Relaxed crystal structures

BaAgGe (P-6m2), relaxed in r2SCAN:
{"group": "P-6m2", "cell": {"a": 4.513, "c": 4.921}, "sites": [["Ba", "1a", 0, 0, 0], ["Ag", "1d", "1/3", "2/3", 0.5], ["Ge", "1f", "2/3", "1/3", 0.5]]}

BaPtN (P42/mmc), relaxed in r2SCAN:
{"group": "P4_2/mmc", "cell": {"a": 3.855, "c": 8.478}, "sites": [["Ba", "2e", 0, 0, 0.25], ["Pt", "2b", 0.5, 0.5, 0], ["N", "2c", 0, 0.5, 0]]}

BaPdN (P42/mmc), relaxed in r2SCAN:
{"group": "P4_2/mmc", "cell": {"a": 3.914, "c": 8.235}, "sites": [["Ba", "2e", 0, 0, 0.25], ["Pd", "2b", 0.5, 0.5, 0], ["N", "2c", 0, 0.5, 0]]}

Ba2CuIrN2 (P42/mnm), relaxed in r2SCAN:
{"group": "P4_2/mnm", "cell": {"a": 5.284, "c": 8.595}, "sites": [["Ba", "4d", 0, 0.5, 0.25], ["Ir", "2a", 0, 0, 0], ["Cu", "2b", 0, 0, 0.5], ["N", "4f", 0.2551, 0.2551, 0]]}

BaPtN (Cmcm), relaxed in r2SCAN:
{"group": "Cmcm", "cell": {"a": 5.545, "b": 9.514, "c": 5.253}, "sites": [["Ba", "4c", 0, 0.3093, 0.25], ["Pt", "4a", 0, 0, 0], ["N", "4c", 0, 0.8398, 0.25]]}

Ba2CuRhN2 (Pmmm), relaxed in r2SCAN:
{"group": "Pmmm", "cell": {"a": 3.803, "b": 3.764, "c": 8.392}, "sites": [["Ba", "2q", 0, 0, 0.2509], ["Rh", "1f", 0.5, 0.5, 0], ["N", "1e", 0, 0.5, 0], ["Cu", "1h", 0.5, 0.5, 0.5], ["N", "1d", 0.5, 0, 0.5]]}

Ba2NiPtN2 (P42/mnm), relaxed in r2SCAN:
{"group": "P4_2/mnm", "cell": {"a": 5.289, "c": 8.461}, "sites": [["Ba", "4d", 0, 0.5, 0.25], ["Pt", "2a", 0, 0, 0], ["Ni", "2b", 0, 0, 0.5], ["N", "4f", 0.2636, 0.2636, 0]]}

Ba2CuRhN2 (C2/c), relaxed in r2SCAN:
{"group": "C2/c", "cell": {"a": 5.372, "b": 18.778, "c": 5.37, "beta": 92.03}, "sites": [["Ba", "4e", 0, 0.1486, 0.25], ["Ba", "4e", 0, 0.376, 0.25], ["Cu", "4a", 0, 0, 0], ["Rh", "4e", 0, 0.7419, 0.25], ["N", "4c", 0.25, 0.25, 0], ["N", "4e", 0, 0.9323, 0.25]]}

BaPdP (P-6m2), relaxed in r2SCAN:
{"group": "P-6m2", "cell": {"a": 4.206, "c": 4.78}, "sites": [["Ba", "1a", 0, 0, 0], ["Pd", "1d", "1/3", "2/3", 0.5], ["P", "1f", "2/3", "1/3", 0.5]]}
